Relaxed point defects in Ba2MgO3 (C2/c)

Each is one defect in a periodic cell, named by the atoms that it adds and removes. Nearby atoms may have rearranged, and its site needn't be the most stable one. Unless it was free, the lattice is the bulk crystal's, which may come from another functional.

Ba in place of one O atom (Ba25Mg12O35, charge +4), loosely relaxed in r2SCAN:
72
Lattice="-8.8573 -5.7073 0.012 -8.8573 5.7073 0.012 0.6426 0 -12.5992" pbc="T T T"
O -3.964 -1.181 -12.14
O -6.812 4.627 -12.14
Ba -6.61 -1.271 -12.003
O -9.428 -1.135 -11.85
Ba -12.933 -1.466 -11.623
Ba -9.804 4.42 -11.648
Mg -10.563 0.33 -11.221
O -6.594 -3.749 -10.875
O -3.543 1.828 -10.909
Ba -9.754 -3.527 -10.799
O -9.356 1.836 -10.827
Ba -6.759 2.398 -10.702
Ba -12.892 2.363 -10.605
Mg -3.906 -0.051 -10.499
Mg -15.648 0.012 -10.48
O -2.494 -0.93 -9.458
O -5.582 -0.147 -9.453
O -14.263 -0.932 -9.418
Ba -8.373 -0.363 -9.444
O -11.171 -0.149 -9.423
O -8.377 5.54 -9.439
Mg -12.849 -0.052 -8.38
Mg -1.107 0.011 -8.397
Ba -3.869 2.364 -8.27
Ba -9.997 2.404 -8.171
Ba -6.997 -3.524 -8.081
O -10.162 -3.75 -8.002
O -13.209 1.826 -7.967
O -7.406 1.832 -8.048
Mg -6.189 0.333 -7.655
Ba -3.827 -1.468 -7.254
Ba -6.954 4.412 -7.229
O -7.331 -1.131 -7.029
Ba -10.149 -1.274 -6.871
O -12.791 -1.179 -6.737
O -9.945 4.629 -6.735
O -4.809 0.796 -6.24
O -10.22 1.13 -5.771
O -7.07 -4.614 -5.716
Ba -9.806 -4.505 -5.303
Ba -13.029 1.108 -5.233
Ba -7.316 1.429 -5.239
O -3.959 -1.989 -4.637
O -6.638 3.827 -4.553
O -9.765 -1.854 -4.457
Ba -7.046 -2.217 -4.44
Mg -4.268 -0.048 -4.424
Ba -10.155 3.422 -4.375
Ba -12.972 -2.442 -4.325
Mg -15.854 0.001 -4.072
Mg -10.06 0.078 -4.1
O -2.833 0.892 -3.447
O -5.798 0.154 -3.294
O -8.7 1.089 -3.139
O -8.7 5.694 -3.139
O -11.601 0.156 -2.982
O -14.566 0.892 -2.83
Mg -1.545 0 -2.206
Mg -7.339 0.08 -2.177
Ba -4.436 -2.443 -1.954
Mg -13.131 -0.047 -1.853
Ba -7.239 3.42 -1.906
Ba -10.347 -2.214 -1.836
O -7.635 -1.852 -1.819
O -10.764 3.826 -1.726
O -13.435 -1.989 -1.64
Ba -7.592 -4.501 -0.973
Ba -4.376 1.106 -1.041
Ba -10.078 1.426 -1.036
O -10.331 -4.612 -0.565
O -7.179 1.132 -0.505
O -12.585 0.796 -0.037

Ba in place of one O atom (Ba25Mg12O35, charge -2), loosely relaxed in r2SCAN:
72
Lattice="-8.8573 -5.7073 0.012 -8.8573 5.7073 0.012 0.6426 0 -12.5992" pbc="T T T"
O -3.831 -1.066 -12.167
O -7.115 4.571 -12.174
O -9.8 -1 -12.089
Ba -9.888 4.617 -11.802
Ba -12.436 -1.089 -11.599
Ba -6.805 -1.133 -11.647
Ba -5.946 2.28 -11.07
O -10.19 2.027 -10.97
O -6.586 -3.841 -10.942
O -3.388 1.837 -10.921
Ba -9.668 -3.305 -10.655
Ba -12.765 2.39 -10.723
Mg -3.738 -0.053 -10.479
Mg -15.744 -0.043 -10.498
Mg -9.604 0.108 -10.307
O -14.294 -0.958 -9.532
O -5.401 -0.222 -9.532
O -8.373 -1.363 -9.437
Ba -8.38 2.957 -9.446
O -2.454 -0.965 -9.345
O -11.346 -0.235 -9.342
Mg -7.145 0.109 -8.569
Mg -13.009 -0.055 -8.395
Mg -1.009 -0.044 -8.375
Ba -7.081 -3.307 -8.222
Ba -3.988 2.387 -8.152
O -13.359 1.836 -7.956
O -10.168 -3.84 -7.935
O -6.579 2.03 -7.905
Ba -10.8 2.268 -7.795
Ba -4.305 -1.094 -7.277
Ba -9.943 -1.137 -7.232
Ba -6.864 4.613 -7.077
O -6.944 -0.996 -6.79
O -12.918 -1.069 -6.706
O -9.638 4.578 -6.695
O -4.158 1.128 -5.829
O -7.187 -4.519 -5.73
O -10.348 1.159 -5.619
Ba -7.061 1.277 -5.467
Ba -9.982 -4.453 -5.385
Ba -13.052 1.235 -5.249
O -3.803 -1.907 -4.634
O -9.687 -1.857 -4.538
O -6.651 3.881 -4.533
Ba -12.905 -2.338 -4.353
Ba -7.097 -2.258 -4.412
Ba -10.026 3.403 -4.343
Mg -4.09 0.003 -4.242
Mg -10.049 0.036 -4.094
Mg -15.929 0.063 -4.12
O -5.731 0.021 -3.247
O -2.784 1.038 -3.209
O -8.696 -5.667 -3.139
O -14.606 1.035 -3.073
O -8.701 1.066 -3.124
O -11.665 -0.001 -3.039
Mg -7.336 0.039 -2.175
Mg -1.463 0.066 -2.16
Mg -13.306 -0.003 -2.038
Ba -10.282 -2.256 -1.866
Ba -4.502 -2.337 -1.921
Ba -7.37 3.393 -1.932
O -7.691 -1.858 -1.737
O -10.749 3.887 -1.744
O -13.605 -1.909 -1.635
Ba -4.333 1.24 -1.029
Ba -7.407 -4.457 -0.891
Ba -10.352 1.278 -0.804
O -7.009 1.157 -0.651
O -10.2 -4.518 -0.55
O -13.229 1.127 -0.454

Ba in place of one O atom (Ba25Mg12O35, charge -4), loosely relaxed in r2SCAN:
72
Lattice="-8.8573 -5.7073 0.012 -8.8573 5.7073 0.012 0.6426 0 -12.5992" pbc="T T T"
O -3.762 -1.045 -12.243
O -6.956 4.657 -12.233
O -9.809 -1.033 -12.08
Ba -9.835 4.504 -11.753
Ba -6.895 -1.143 -11.711
Ba -12.466 -1.038 -11.584
Ba -5.974 2.35 -11.064
O -6.663 -3.832 -10.954
O -3.444 1.855 -10.926
O -10.365 1.924 -10.84
Ba -12.878 2.502 -10.699
Ba -9.681 -3.33 -10.641
Mg -3.769 -0.051 -10.541
Mg -15.744 -0.037 -10.505
Mg -9.631 0.054 -10.252
O -5.383 -0.636 -9.645
O -8.37 -1.405 -9.452
O -14.26 -0.871 -9.535
O -2.412 -0.844 -9.439
O -11.326 -0.444 -9.265
Ba -8.304 2.824 -9.327
Mg -7.038 -0.025 -8.66
Mg -12.982 -0.031 -8.356
Mg -1.042 -0.001 -8.328
Ba -7.057 -3.312 -8.228
O -6.234 1.796 -8.162
Ba -3.825 2.504 -8.141
O -10.059 -3.77 -7.944
O -13.339 1.854 -7.93
Ba -10.77 2.315 -7.873
Ba -4.179 -1.025 -7.266
Ba -9.841 -1.09 -7.18
Ba -6.832 4.552 -7.087
O -6.946 -1.035 -6.802
O -12.957 -1.053 -6.669
O -1.457 -0.858 -6.603
O -4.17 1.222 -5.78
O -7.237 -4.544 -5.743
Ba -7.008 1.32 -5.651
O -10.503 1.094 -5.602
Ba -9.989 -4.366 -5.345
Ba -13.072 1.255 -5.286
O -3.905 -1.908 -4.616
O -9.663 -1.814 -4.477
Ba -10.035 3.396 -4.483
O -6.642 3.908 -4.501
Ba -7.044 -2.237 -4.43
Ba -12.948 -2.302 -4.338
Mg -4.095 0.026 -4.242
Mg -15.931 0.079 -4.122
Mg -10.058 0.068 -4.052
O -5.697 0.003 -3.185
O -2.778 1.013 -3.174
O -8.673 1.106 -3.161
O -8.688 -5.637 -3.124
O -14.593 1.038 -3.082
O -11.622 -0.004 -2.919
Mg -7.342 0.055 -2.202
Mg -1.452 0.031 -2.133
Mg -13.311 0.011 -2.012
Ba -7.423 3.387 -1.96
Ba -10.312 -2.286 -1.859
Ba -4.414 -2.33 -1.938
O -7.73 -1.846 -1.791
O -10.658 3.836 -1.753
O -13.603 -1.901 -1.625
Ba -4.345 1.248 -1.026
Ba -7.391 -4.442 -0.898
Ba -10.346 1.284 -0.712
O -7.032 1.137 -0.645
O -10.205 -4.564 -0.514
O -13.289 1.156 -0.436

Ba in place of one O atom (Ba25Mg12O35, charge +3, atomic moments summing to 0.3 μB), loosely relaxed in r2SCAN:
72
Lattice="-8.8573 -5.7073 0.012 -8.8573 5.7073 0.012 0.6426 0 -12.5992" pbc="T T T"
O -7.005 4.658 -12.168
O -9.811 -1.097 -12.059
O -4.155 -1.057 -11.963
Ba -12.65 -1.192 -11.618
Ba -9.782 4.514 -11.597
Ba -6.84 -1.13 -11.429
O -6.452 -3.742 -11.006
O -3.503 1.941 -10.893
O -9.357 1.904 -10.775
Ba -9.772 -3.36 -10.68
Ba -12.699 2.346 -10.609
Ba -6.755 2.409 -10.607
Mg -15.664 0.063 -10.535
Mg -9.73 -0.012 -10.388
Mg -3.881 0.06 -10.412
O -8.416 -5.638 -9.481
O -14.349 -1.004 -9.543
O -2.535 -0.951 -9.413
O -11.376 -0.011 -9.435
O -5.516 0.106 -9.374
O -8.428 -0.985 -9.322
Mg -13.022 -0.058 -8.491
Mg -1.175 0.061 -8.419
Mg -7.121 0.064 -8.307
Ba -7.212 -3.32 -8.216
Ba -4.087 2.307 -8.178
Ba -10.103 2.356 -8.175
O -13.456 1.839 -8.067
O -10.345 -3.742 -7.943
O -7.517 1.951 -7.824
Ba -7.04 4.537 -7.38
Ba -10.088 -1.173 -7.198
Ba -4.17 -1.233 -7.215
O -12.889 -1.156 -6.852
O -9.812 4.663 -6.836
O -6.908 -1.086 -6.729
O -7.25 -4.601 -5.806
O -4.328 1.066 -5.786
Ba -13.304 1.041 -5.656
O -10.446 1.2 -5.667
Ba -6.946 1.138 -5.352
Ba -10.081 -4.421 -5.335
Ba -9.239 3.558 -4.773
O -9.627 -1.926 -4.569
O -4.161 -1.912 -4.648
O -6.699 3.891 -4.63
Ba -6.988 -2.338 -4.472
Ba -13.014 -2.359 -4.386
Mg -10.041 -0.069 -4.191
Mg -4.185 -0.019 -4.123
Mg -15.927 0.08 -4.124
Ba -11.639 2.28 -3.309
O -11.703 -0.253 -3.123
O -2.854 1.04 -3.139
O -14.597 1.051 -3.062
O -8.84 1.123 -3.136
O -8.742 5.636 -3.121
O -5.827 0.021 -3.03
Mg -1.565 -0.02 -2.106
Mg -7.482 0.209 -2.096
Mg -13.324 -0.047 -2.025
Ba -10.553 -2.356 -1.889
Ba -7.348 3.397 -1.807
O -13.637 -1.945 -1.6
O -10.973 3.886 -1.553
Ba -4.941 -2.211 -1.475
Ba -7.587 -4.559 -0.901
Ba -4.442 1.229 -0.874
Ba -10.259 1.194 -0.625
O -10.215 -4.597 -0.468
O -12.998 1.162 -0.5
O -7.342 1.132 -0.399

Ba in place of one O atom (Ba25Mg12O35, charge +1, atomic moments summing to 0.5 μB), loosely relaxed in r2SCAN:
72
Lattice="-8.8573 -5.7073 0.012 -8.8573 5.7073 0.012 0.6426 0 -12.5992" pbc="T T T"
O -6.95 4.613 -12.096
O -9.933 -1.175 -11.966
O -4.162 -1.099 -11.943
Ba -9.733 4.445 -11.681
Ba -12.675 -1.205 -11.624
Ba -6.853 -1.187 -11.442
O -6.433 -3.773 -10.977
O -3.548 1.938 -10.884
O -9.329 1.838 -10.782
Ba -9.799 -3.421 -10.691
Ba -12.672 2.333 -10.67
Ba -6.723 2.384 -10.626
Mg -15.645 0.043 -10.505
Mg -3.874 0.04 -10.416
Mg -9.756 -0.053 -10.35
O -8.411 -5.662 -9.479
O -14.327 -0.989 -9.481
O -2.513 -0.971 -9.44
O -11.385 0.009 -9.38
O -5.493 0.091 -9.354
O -8.418 -1.004 -9.315
Mg -13.025 -0.009 -8.421
Mg -1.172 0.044 -8.432
Mg -7.111 0.058 -8.307
Ba -7.154 -3.32 -8.224
Ba -4.125 2.339 -8.164
Ba -10.085 2.368 -8.198
O -10.393 -3.764 -7.987
O -13.404 1.896 -8.031
O -7.483 1.953 -7.874
Ba -7.049 4.544 -7.333
Ba -10.097 -1.178 -7.198
Ba -4.147 -1.203 -7.211
O -12.907 -1.118 -6.788
O -9.813 4.665 -6.837
O -6.911 -1.08 -6.726
O -7.192 -4.575 -5.864
O -4.323 1.083 -5.773
O -10.393 1.195 -5.759
Ba -13.15 1.153 -5.532
Ba -10.133 -4.405 -5.35
Ba -6.992 1.168 -5.333
O -3.989 -1.909 -4.679
Ba -9.415 3.532 -4.698
O -9.699 -1.879 -4.647
O -6.804 3.882 -4.638
Ba -7.086 -2.34 -4.486
Ba -13.069 -2.336 -4.356
Mg -10.08 0.002 -4.202
Mg -15.953 0.096 -4.183
Mg -4.179 -0.031 -4.079
O -8.793 -5.555 -3.257
O -11.73 -0.162 -3.161
O -2.841 1.121 -3.177
O -8.848 1.177 -3.187
O -5.898 0.081 -3.123
O -14.634 1.025 -3.071
Ba -11.733 2.46 -2.896
Mg -1.565 -0.031 -2.144
Mg -7.568 0.11 -2.121
Mg -13.332 -0.029 -2.031
Ba -10.576 -2.389 -1.923
Ba -7.436 3.354 -1.824
O -13.608 -1.915 -1.594
O -10.09 3.768 -1.629
Ba -5.343 -2.158 -1.475
Ba -7.635 -4.641 -0.935
Ba -4.492 1.188 -0.907
Ba -10.122 1.003 -0.612
O -10.27 -4.652 -0.463
O -12.939 1.211 -0.54
O -7.306 1.123 -0.414

Ba in place of one O atom (Ba25Mg12O35, charge -1, atomic moments summing to 0.5 μB), relaxed in r2SCAN:
72
Lattice="-8.8573 -5.7073 0.012 -8.8573 5.7073 0.012 0.6426 0 -12.5992" pbc="T T T"
O -3.834 -1.072 -12.165
O -9.8 -0.988 -12.088
O -7.154 4.539 -12.101
Ba -9.909 4.629 -11.847
Ba -12.441 -1.099 -11.596
Ba -6.795 -1.136 -11.645
Ba -5.96 2.234 -11.078
O -10.137 2.047 -10.956
O -6.57 -3.814 -10.934
O -3.389 1.835 -10.919
Ba -9.672 -3.283 -10.654
Ba -12.734 2.386 -10.741
Mg -3.722 -0.059 -10.475
Mg -15.727 -0.005 -10.488
Mg -9.599 0.126 -10.343
O -14.313 -0.977 -9.511
O -5.382 -0.198 -9.511
Ba -8.363 3.044 -9.457
O -8.39 -1.309 -9.414
O -2.425 -0.985 -9.352
O -11.333 -0.169 -9.342
Mg -7.123 0.119 -8.574
Mg -13.007 -0.061 -8.392
Mg -1.016 -0.006 -8.384
Ba -7.069 -3.287 -8.22
Ba -4.05 2.375 -8.148
O -10.216 -3.821 -7.921
O -13.356 1.835 -7.937
O -6.679 2.023 -7.87
Ba -10.823 2.282 -7.82
Ba -4.322 -1.088 -7.263
Ba -9.945 -1.172 -7.235
Ba -6.845 4.615 -7.032
O -6.968 -0.976 -6.794
O -9.609 4.526 -6.774
O -12.891 -1.087 -6.711
O -4.188 1.119 -5.831
O -7.187 -4.521 -5.727
O -10.337 1.126 -5.673
Ba -9.98 -4.48 -5.377
Ba -7.025 1.275 -5.416
Ba -13.061 1.221 -5.229
O -3.76 -1.913 -4.68
O -9.715 -1.891 -4.557
O -6.641 3.886 -4.512
Ba -7.114 -2.268 -4.414
Ba -12.895 -2.342 -4.343
Ba -10.001 3.384 -4.347
Mg -4.081 -0.01 -4.244
Mg -10.056 0.016 -4.123
Mg -15.92 0.069 -4.103
O -5.724 -0.017 -3.242
O -8.702 1.041 -3.15
O -2.786 1.044 -3.219
O -8.698 -5.677 -3.145
O -11.668 0.006 -3.055
O -14.609 1.047 -3.051
Mg -7.341 0.021 -2.179
Mg -1.468 0.071 -2.171
Mg -13.299 0.003 -2.029
Ba -10.292 -2.255 -1.86
Ba -4.493 -2.34 -1.924
Ba -7.363 3.412 -1.912
O -10.75 3.886 -1.766
O -7.696 -1.877 -1.734
O -13.604 -1.9 -1.618
Ba -4.333 1.236 -1.034
Ba -7.411 -4.458 -0.885
Ba -10.347 1.286 -0.827
O -7.037 1.149 -0.659
O -10.194 -4.511 -0.555
O -13.199 1.126 -0.442

Ba in place of one O atom (Ba25Mg12O35, charge -3, atomic moments summing to 0.4 μB), loosely relaxed in r2SCAN:
72
Lattice="-8.8573 -5.7073 0.012 -8.8573 5.7073 0.012 0.6426 0 -12.5992" pbc="T T T"
O -3.782 -1.058 -12.24
O -6.85 4.704 -12.232
O -9.813 -1.019 -12.067
Ba -9.826 4.492 -11.778
Ba -6.883 -1.107 -11.717
Ba -12.477 -1 -11.593
Ba -5.947 2.413 -11.076
O -6.692 -3.805 -10.934
O -3.426 1.861 -10.94
O -10.411 1.836 -10.773
Ba -12.9 2.52 -10.703
Ba -9.67 -3.321 -10.641
Mg -15.731 -0.02 -10.505
Mg -3.756 -0.047 -10.55
Mg -9.71 0.005 -10.251
O -5.374 -0.605 -9.644
O -14.272 -0.859 -9.512
O -8.355 -1.285 -9.448
O -2.412 -0.862 -9.442
Ba -8.345 2.793 -9.401
O -11.335 -0.515 -9.229
Mg -6.984 -0.031 -8.614
Mg -12.978 -0.038 -8.34
Mg -1.039 -0.019 -8.337
Ba -7.055 -3.304 -8.226
O -6.282 1.809 -8.188
Ba -3.819 2.505 -8.149
O -10.041 -3.781 -7.962
O -13.326 1.854 -7.924
Ba -10.76 2.339 -7.859
Ba -4.173 -1.017 -7.266
Ba -9.847 -1.097 -7.156
Ba -6.849 4.522 -7.086
O -6.921 -1.026 -6.797
O -12.967 -1.064 -6.658
O -1.411 -0.894 -6.613
O -7.228 -4.562 -5.761
O -4.172 1.213 -5.802
O -10.492 1.102 -5.612
Ba -7.001 1.32 -5.596
Ba -9.983 -4.378 -5.356
Ba -13.079 1.24 -5.263
O -3.878 -1.913 -4.639
O -9.666 -1.816 -4.482
O -6.651 3.888 -4.503
Ba -7.049 -2.251 -4.427
Ba -10.025 3.397 -4.437
Ba -12.95 -2.311 -4.33
Mg -4.089 0.02 -4.256
Mg -15.935 0.061 -4.13
Mg -10.062 0.071 -4.053
O -5.722 0.005 -3.251
O -2.774 1.021 -3.198
O -8.696 -5.646 -3.136
O -14.612 1.035 -3.084
O -8.688 1.102 -3.133
O -11.647 -0.006 -2.947
Mg -7.331 0.055 -2.202
Mg -1.458 0.042 -2.142
Mg -13.326 0.011 -2.016
Ba -10.306 -2.275 -1.86
Ba -4.444 -2.317 -1.945
Ba -7.427 3.364 -1.918
O -7.715 -1.846 -1.78
O -10.701 3.854 -1.769
O -13.607 -1.901 -1.597
Ba -4.323 1.24 -1.031
Ba -7.405 -4.44 -0.908
Ba -10.397 1.308 -0.721
O -6.94 1.098 -0.638
O -10.194 -4.565 -0.513
O -13.288 1.178 -0.449

Mg in place of one O atom (Ba24Mg13O35, charge +2), loosely relaxed in r2SCAN:
72
Lattice="-8.8573 -5.7073 0.012 -8.8573 5.7073 0.012 0.6426 0 -12.5992" pbc="T T T"
O -3.951 -1.128 -12.117
O -6.834 4.552 -12.112
O -9.824 -0.964 -11.962
Ba -6.718 -1.199 -11.741
Ba -12.96 -1.501 -11.596
Mg -10.96 0.612 -11.577
Ba -9.776 4.433 -11.617
O -9.499 1.777 -10.965
O -6.588 -3.785 -10.86
O -3.474 1.851 -10.859
Ba -9.719 -3.481 -10.699
Ba -6.854 2.29 -10.639
Mg -15.681 -0.02 -10.471
Mg -3.831 -0.023 -10.475
Ba -12.971 2.509 -10.458
Mg -9.378 -0.191 -10.126
O -11.392 0.063 -9.711
O -5.469 -0.133 -9.458
O -8.453 5.587 -9.479
O -14.324 -0.971 -9.396
O -2.533 -1.032 -9.393
Mg -12.911 -0.024 -8.418
Mg -1.162 -0.048 -8.37
Mg -7.033 0.004 -8.328
Ba -7.092 -3.44 -8.071
Ba -10.007 2.333 -8.134
Ba -4.082 2.28 -8.147
O -10.279 -3.831 -7.952
O -13.288 1.857 -7.91
O -7.29 1.935 -7.943
Ba -4.113 -1.26 -7.174
Ba -7.024 4.481 -7.203
Ba -10.049 -1.306 -7.04
O -12.67 -1.142 -6.808
O -6.909 -1.148 -6.744
O -9.793 4.561 -6.737
O -10.198 1.075 -5.805
O -4.233 1.066 -5.788
O -7.163 -4.599 -5.735
Ba -9.935 -4.553 -5.293
Ba -12.933 1.168 -5.301
Ba -6.939 1.223 -5.345
O -3.709 -1.967 -4.594
O -6.578 3.813 -4.592
O -9.693 -1.936 -4.536
Ba -12.855 -2.375 -4.374
Ba -9.965 3.343 -4.405
Ba -7.036 -2.343 -4.33
Mg -4.026 -0.056 -4.174
Mg -9.949 -0.006 -4.178
Mg -15.825 -0.006 -4.12
O -8.518 0.955 -3.236
O -5.607 -0.09 -3.077
O -17.454 -0.044 -3.068
O -2.697 0.96 -3.145
O -11.489 0.088 -3
O -14.498 0.941 -2.99
Mg -7.244 -0.032 -2.102
Mg -1.389 -0.043 -2.078
Mg -13.122 -0.023 -1.959
Ba -4.338 -2.429 -1.888
Ba -7.193 3.4 -1.943
Ba -10.337 -2.323 -1.841
O -7.722 -1.901 -1.661
O -10.61 3.763 -1.671
O -13.457 -1.943 -1.644
Ba -9.948 1.324 -1.161
Ba -4.324 1.136 -0.959
Ba -7.395 -4.504 -0.915
O -7.205 1.121 -0.49
O -10.165 -4.647 -0.431
O -12.957 1.009 -0.233

Mg in place of one O atom (Ba24Mg13O35, charge +4), relaxed in r2SCAN:
72
Lattice="-8.8573 -5.7073 0.012 -8.8573 5.7073 0.012 0.6426 0 -12.5992" pbc="T T T"
O -4.016 -1.112 -12.186
O -9.915 -1.056 -12.04
O -6.892 4.531 -11.992
Ba -6.721 -1.299 -11.569
Ba -9.623 4.492 -11.585
Ba -12.661 -1.234 -11.492
O -3.31 1.887 -11.115
O -9.424 1.977 -10.867
O -6.259 -3.9 -10.836
Ba -9.608 -3.345 -10.695
Ba -6.8 2.27 -10.657
Mg -3.765 0.024 -10.58
Ba -12.523 2.368 -10.623
Mg -9.702 0.043 -10.457
Mg -15.567 -0.071 -10.342
O -5.425 0.037 -9.56
O -8.341 -0.981 -9.487
O -2.467 -0.999 -9.522
O -8.378 5.697 -9.44
O -14.239 -1.053 -9.323
O -11.278 -0.016 -9.339
Mg -1.165 0.015 -8.472
Mg -7.013 0.012 -8.434
Mg -12.923 -0.002 -8.307
Ba -6.979 -3.373 -8.22
Ba -10.001 2.336 -8.154
Ba -4.13 2.356 -8.217
O -10.368 -3.778 -8.066
O -7.404 1.91 -8.009
O -13.205 1.917 -7.88
Ba -9.965 -1.225 -7.36
Ba -4.042 -1.176 -7.304
Ba -7.112 4.517 -7.237
O -6.873 -1.083 -6.835
O -9.942 4.664 -6.785
O -12.715 -1.143 -6.696
O -7.353 -4.542 -5.91
O -4.272 1.13 -5.802
O -10.039 0.886 -5.741
Ba -10.15 -4.528 -5.555
Ba -12.731 1.154 -5.352
Ba -7.149 1.221 -5.434
Ba -6.504 -2.321 -4.673
O -3.755 -1.865 -4.615
O -6.911 3.885 -4.579
Ba -13.229 -2.337 -4.432
Ba -9.972 3.417 -4.411
Mg -15.97 0.121 -4.26
Mg -4.155 0.035 -4.165
Mg -9.904 0.004 -3.976
O -8.798 -5.318 -3.341
O -5.855 -0.151 -3.158
O -11.655 -0.143 -3.175
O -14.657 1.13 -3.152
O -8.759 -1.639 -3.126
O -8.744 1.315 -3.145
O -2.939 1.058 -2.984
Mg -8.724 -3.519 -2.64
Mg -7.603 -0.028 -2.334
Mg -13.306 0.084 -2.145
Mg -1.446 0.146 -2.103
Ba -4.171 -2.293 -1.865
Ba -7.538 3.382 -1.911
Ba -11.167 -2.206 -1.571
O -13.804 -1.763 -1.615
O -10.448 3.962 -1.636
Ba -4.841 1.162 -0.966
O -9.487 -4.106 -0.925
Ba -10.285 1.231 -0.847
Ba -15.801 0.918 -0.593
O -7.446 0.817 -0.549
O -13.042 1.134 -0.489

Mg in place of one O atom (Ba24Mg13O35, charge -2, atomic moments summing to 0.7 μB), loosely relaxed in r2SCAN:
72
Lattice="-8.8573 -5.7073 0.012 -8.8573 5.7073 0.012 0.6426 0 -12.5992" pbc="T T T"
O -3.898 -1.17 -12.051
O -10.074 -1.113 -12.036
O -6.997 4.513 -12.016
Ba -6.648 -1.199 -11.66
Ba -12.641 -1.265 -11.583
Ba -9.687 4.432 -11.588
O -6.377 -3.855 -10.863
O -3.474 1.889 -10.884
Ba -9.637 -3.38 -10.771
O -9.35 1.869 -10.834
Ba -6.704 2.314 -10.701
Ba -12.649 2.302 -10.647
Mg -9.734 -0.026 -10.452
Mg -3.751 -0.018 -10.464
Mg -15.625 -0.037 -10.441
O -8.333 -1.023 -9.517
O -14.264 -0.996 -9.436
O -2.431 -0.987 -9.402
O -17.216 0.009 -9.366
O -5.356 -0.038 -9.392
O -11.321 0.022 -9.338
Mg -7.041 -0.002 -8.45
Mg -12.985 0.02 -8.358
Ba -7.087 -3.37 -8.274
Mg -1.121 0.036 -8.338
Ba -9.975 2.35 -8.171
Ba -4.038 2.348 -8.203
O -7.387 1.91 -8.071
O -10.291 -3.761 -7.985
O -13.307 1.919 -7.92
Ba -4.022 -1.219 -7.252
Ba -10.017 -1.214 -7.181
Ba -7.039 4.496 -7.246
O -6.975 -1.097 -6.858
O -12.947 -1.107 -6.778
O -9.907 4.591 -6.74
O -7.316 -4.643 -5.875
O -4.199 1.062 -5.924
O -10.067 1.076 -5.781
Ba -7.168 1.245 -5.44
Ba -12.708 1.045 -5.292
Ba -9.949 -4.384 -5.23
Ba -6.515 -2.46 -4.785
O -10.491 -1.877 -4.737
O -6.81 3.819 -4.736
O -3.928 -1.861 -4.545
Ba -13.099 -2.443 -4.429
Ba -10.03 3.427 -4.321
Mg -15.944 -0.011 -4.223
Mg -4.131 0.092 -4.208
Mg -9.876 -0.058 -4.032
O -5.647 0.893 -3.273
O -14.475 0.797 -3.227
O -8.673 1.494 -3.186
O -2.693 0.828 -3.147
O -8.619 5.492 -3.058
O -11.517 0.295 -2.965
Mg -7.275 0.387 -2.348
Mg -7.925 -2.088 -2.177
Mg -1.381 -0.061 -2.018
Mg -13.167 -0.016 -2.042
Ba -7.256 3.387 -1.99
Ba -4.217 -2.515 -1.855
Ba -10.824 -2.422 -1.846
O -13.489 -1.903 -1.606
O -10.588 3.753 -1.557
Ba -16.032 0.91 -0.878
Ba -4.395 1.075 -0.905
Ba -10.107 1.153 -0.888
O -7.192 1.125 -0.476
O -13.245 1.049 -0.381
O -1.533 0.983 -0.377

Mg in place of one O atom (Ba24Mg13O35, charge -4), relaxed in r2SCAN:
72
Lattice="-8.8573 -5.7073 0.012 -8.8573 5.7073 0.012 0.6426 0 -12.5992" pbc="T T T"
O -3.827 -1.177 -11.999
O -10.146 -1.087 -11.994
O -7.027 4.508 -12.013
Ba -6.587 -1.217 -11.789
Ba -12.669 -1.283 -11.608
Ba -9.698 4.424 -11.583
O -6.386 -3.842 -10.884
O -3.461 1.894 -10.854
Ba -9.596 -3.346 -10.798
O -9.37 1.861 -10.789
Ba -12.64 2.284 -10.691
Ba -6.707 2.314 -10.677
Mg -15.635 -0.019 -10.475
Mg -9.723 -0.042 -10.417
Mg -3.726 -0.01 -10.424
O -8.272 -1.041 -9.577
O -14.265 -0.968 -9.479
O -8.356 -5.676 -9.382
O -2.404 -0.976 -9.369
O -5.31 0.022 -9.333
O -11.262 -0.051 -9.236
Mg -7.026 -0.009 -8.471
Mg -12.984 0.005 -8.371
Ba -7.036 -3.371 -8.282
Mg -1.104 0.067 -8.313
Ba -10.008 2.351 -8.166
Ba -4.01 2.353 -8.166
O -7.429 1.888 -8.076
O -10.276 -3.732 -7.97
O -13.228 1.918 -7.986
Ba -7.05 4.473 -7.275
Ba -3.987 -1.217 -7.208
Ba -9.91 -1.227 -7.133
O -7.037 -1.118 -6.889
O -13.127 -1.102 -6.794
O -9.938 4.602 -6.736
O -7.368 -4.686 -5.93
O -4.255 1.055 -5.903
O -10.036 1.074 -5.775
Ba -7.189 1.198 -5.424
Ba -12.638 0.964 -5.296
Ba -9.948 -4.293 -5.148
Ba -6.395 -2.558 -4.864
O -10.767 -1.78 -4.766
O -6.956 3.796 -4.797
O -3.871 -1.824 -4.517
Ba -13.253 -2.417 -4.393
Mg -16.004 -0.028 -4.261
Ba -9.987 3.43 -4.325
Mg -4.18 0.123 -4.154
Mg -9.865 -0.085 -3.986
O -14.448 0.648 -3.312
O -5.637 1.134 -3.263
O -8.656 1.478 -3.153
O -2.703 0.806 -3.117
O -8.643 5.449 -3.069
O -11.508 0.383 -2.912
Mg -7.936 -2.102 -2.385
Mg -7.198 0.367 -2.334
Mg -1.371 -0.061 -2.006
Mg -13.169 -0.03 -2.032
Ba -7.274 3.388 -1.967
Ba -4.122 -2.557 -1.903
Ba -10.82 -2.415 -1.856
O -13.491 -1.903 -1.586
O -10.523 3.759 -1.523
Ba -16.082 0.966 -0.945
Ba -10.061 1.104 -0.859
Ba -4.392 1.064 -0.886
O -13.294 1.039 -0.389
O -1.524 0.974 -0.363
O -7.151 1.168 -0.432
